Relaxed structures from a DFT study of one Fe atom on free-standing monolayer 1H-MoSe2 with two Se vacancies, one in each face and as close as they can be

They can include metastable forms and reference structures, such as a clean host or a free molecule. Learned potentials proposed many of the starting structures, and made any amorphous part.

A slab (FeMo27Se52), relaxed in r2SCAN+rVV10:
80
Lattice="14.8664 8.5831 0 -14.8664 8.5831 0 0 0 17" pbc="T T F"
Se -1.619 2.746 6.818
Se 1.614 2.744 6.818
Se -6.603 5.718 6.812
Se -3.289 5.682 6.821
Se -0.003 5.675 6.828
Se 3.284 5.682 6.821
Se 6.598 5.718 6.812
Se -11.602 8.556 6.762
Se -8.262 8.579 6.806
Se -4.938 8.58 6.819
Se -1.645 8.577 6.824
Se 1.64 8.577 6.824
Se 4.933 8.58 6.819
Se 8.257 8.579 6.806
Se 11.597 8.556 6.762
Se -9.924 11.433 6.812
Se -6.6 11.442 6.812
Se 6.595 11.442 6.812
Se 9.918 11.434 6.812
Se -3.272 11.479 6.825
Se -0.003 11.48 6.83
Se 3.267 11.479 6.825
Se -4.944 14.308 6.818
Se 4.939 14.308 6.818
Se -1.581 14.441 6.84
Se 1.577 14.44 6.839
Mo -0.003 3.741 8.474
Mo -3.287 3.762 8.475
Mo 3.281 3.761 8.475
Mo -11.579 6.704 8.475
Mo -8.262 6.674 8.466
Mo -4.943 6.659 8.471
Mo -1.647 6.651 8.478
Mo 1.642 6.651 8.478
Mo 4.938 6.659 8.471
Mo 8.257 6.674 8.466
Mo 11.574 6.705 8.475
Mo -13.249 9.399 8.458
Mo 13.244 9.401 8.458
Mo -9.927 9.523 8.457
Mo -6.605 9.532 8.466
Mo -0.003 9.549 8.48
Mo 6.6 9.531 8.467
Mo 9.922 9.523 8.457
Mo -3.29 9.551 8.475
Mo 3.285 9.55 8.475
Mo -8.262 12.39 8.466
Mo -4.948 12.404 8.472
Mo 4.943 12.404 8.472
Mo 8.257 12.39 8.466
Mo -1.627 12.462 8.485
Mo 1.622 12.462 8.485
Mo -0.001 15.517 8.517
Se -1.614 2.733 10.138
Se 1.608 2.732 10.137
Se -9.918 5.727 10.125
Se -6.606 5.717 10.123
Se -3.295 5.683 10.128
Se -0.003 5.674 10.127
Se 3.289 5.682 10.128
Se 6.601 5.717 10.123
Se 9.913 5.727 10.125
Se -11.596 8.579 10.137
Se -8.265 8.581 10.119
Se -4.946 8.58 10.122
Se -1.65 8.576 10.131
Se 1.645 8.576 10.131
Se 4.941 8.58 10.122
Se 8.26 8.581 10.119
Se 11.591 8.58 10.137
Se -9.913 11.426 10.117
Se -6.604 11.44 10.123
Se 6.599 11.44 10.123
Se 9.907 11.426 10.118
Se -3.283 11.474 10.129
Se -0.003 11.473 10.136
Se 3.278 11.474 10.129
Se -1.6 14.425 10.143
Se 1.596 14.424 10.143
Fe -0.002 0.29 10.238

A slab (FeMo27Se52), relaxed in r2SCAN+rVV10:
80
Lattice="14.8664 8.5831 0 -14.8664 8.5831 0 0 0 17" pbc="T T F"
Se -1.588 2.821 6.762
Se 1.585 2.821 6.762
Se -4.933 2.872 6.792
Se 4.93 2.872 6.792
Se -6.617 5.746 6.79
Se -3.297 5.723 6.788
Se -0.001 5.736 6.791
Se 3.295 5.723 6.788
Se 6.614 5.746 6.79
Se -9.942 5.76 6.794
Se 9.94 5.761 6.795
Se -11.713 8.618 6.804
Se -8.309 8.613 6.793
Se -4.968 8.606 6.792
Se -1.657 8.605 6.786
Se 1.654 8.605 6.786
Se 4.965 8.606 6.792
Se 8.307 8.613 6.794
Se 11.71 8.618 6.804
Se -6.612 11.469 6.79
Se -3.293 11.484 6.788
Se -0.001 11.476 6.787
Se 3.29 11.484 6.788
Se 6.609 11.469 6.79
Se -1.604 14.39 6.769
Se 1.602 14.39 6.768
Mo -6.599 3.835 8.445
Mo -3.274 3.807 8.442
Mo -0.002 3.815 8.448
Mo 3.271 3.807 8.441
Mo 6.597 3.835 8.444
Mo -11.621 6.71 8.445
Mo -8.281 6.703 8.445
Mo -4.956 6.69 8.443
Mo -1.653 6.693 8.443
Mo 1.65 6.693 8.443
Mo 4.953 6.69 8.443
Mo 8.279 6.703 8.445
Mo 11.619 6.711 8.445
Mo -9.98 9.559 8.449
Mo -6.633 9.559 8.445
Mo -3.306 9.568 8.443
Mo -0.001 9.561 8.442
Mo 3.304 9.568 8.443
Mo 6.63 9.559 8.445
Mo 9.977 9.559 8.45
Mo -4.948 12.429 8.444
Mo -1.636 12.448 8.442
Mo 1.634 12.448 8.442
Mo 4.946 12.429 8.444
Mo 0 15.376 8.445
Mo -1.446 0.958 8.452
Mo 1.444 0.956 8.451
Se -1.603 2.82 10.114
Se 1.601 2.819 10.114
Se -4.935 2.879 10.097
Se 4.932 2.879 10.097
Se -6.615 5.747 10.098
Se -3.298 5.725 10.096
Se -0.001 5.741 10.1
Se 3.295 5.725 10.096
Se 6.613 5.747 10.098
Se -9.941 5.758 10.096
Se 9.939 5.758 10.097
Se -11.712 8.616 10.1
Se -8.305 8.612 10.099
Se -4.966 8.606 10.094
Se -1.657 8.606 10.098
Se 1.654 8.606 10.098
Se 4.964 8.606 10.094
Se 8.302 8.612 10.099
Se 11.709 8.616 10.1
Se -6.611 11.469 10.098
Se -3.293 11.481 10.098
Se -0.001 11.471 10.095
Se 3.29 11.481 10.098
Se 6.608 11.469 10.098
Se -1.601 14.385 10.112
Se 1.599 14.384 10.112
Fe 0 17.14 10.238

A slab (FeMo27Se52), relaxed in r2SCAN+rVV10:
80
Lattice="14.8664 8.5831 0 -14.8664 8.5831 0 0 0 17" pbc="T T F"
Se 1.569 2.729 6.839
Se -1.612 2.842 6.762
Se 4.922 2.842 6.83
Se -4.943 2.857 6.812
Se -9.922 5.732 6.817
Se -6.612 5.731 6.812
Se -3.301 5.724 6.806
Se 0.003 5.708 6.817
Se 3.289 5.675 6.825
Se 6.615 5.717 6.824
Se 9.95 5.745 6.828
Se -11.718 8.578 6.839
Se -8.308 8.595 6.825
Se -4.964 8.601 6.819
Se -1.654 8.591 6.811
Se 1.657 8.575 6.812
Se 4.966 8.567 6.819
Se 8.301 8.588 6.821
Se 11.679 8.61 6.818
Se 3.306 11.446 6.806
Se 6.613 11.439 6.811
Se -6.608 11.454 6.824
Se -3.279 11.479 6.821
Se 0.003 11.458 6.812
Se 1.655 14.35 6.762
Se -1.57 14.394 6.818
Mo 1.426 0.823 8.517
Mo -1.519 0.994 8.458
Mo -6.602 3.818 8.466
Mo -3.286 3.809 8.457
Mo -0.019 3.788 8.475
Mo 3.26 3.759 8.485
Mo 6.595 3.808 8.48
Mo -8.271 6.681 8.472
Mo -4.955 6.682 8.466
Mo -1.652 6.676 8.466
Mo 1.649 6.664 8.472
Mo 4.95 6.654 8.475
Mo 8.282 6.681 8.478
Mo 11.625 6.712 8.474
Mo -9.982 9.528 8.485
Mo -6.629 9.544 8.475
Mo 0.005 9.541 8.466
Mo 3.309 9.535 8.466
Mo 6.628 9.531 8.471
Mo 9.966 9.546 8.475
Mo -3.299 9.558 8.471
Mo -4.939 12.416 8.478
Mo -1.617 12.441 8.475
Mo 1.655 12.416 8.457
Mo 4.956 12.398 8.466
Mo 3.27 15.256 8.475
Mo 0.101 15.355 8.458
Se -1.635 2.836 10.137
Se 1.574 2.754 10.144
Se 4.929 2.846 10.136
Se -4.942 2.871 10.117
Se -6.608 5.729 10.123
Se -3.302 5.719 10.119
Se -0.004 5.715 10.125
Se 3.288 5.687 10.129
Se 6.614 5.721 10.131
Se 9.951 5.746 10.127
Se -11.694 8.57 10.144
Se -8.298 8.587 10.129
Se -4.96 8.595 10.122
Se -1.65 8.588 10.123
Se 1.657 8.579 10.123
Se 4.963 8.574 10.122
Se 8.297 8.592 10.128
Se 11.693 8.612 10.138
Se 3.302 11.448 10.119
Se 6.612 11.443 10.123
Se -6.605 11.451 10.131
Se -3.277 11.474 10.128
Se 0.015 11.452 10.117
Se 1.638 14.333 10.137
Se 4.947 14.306 10.125
Se -1.562 14.405 10.137
Fe 14.614 8.438 10.238
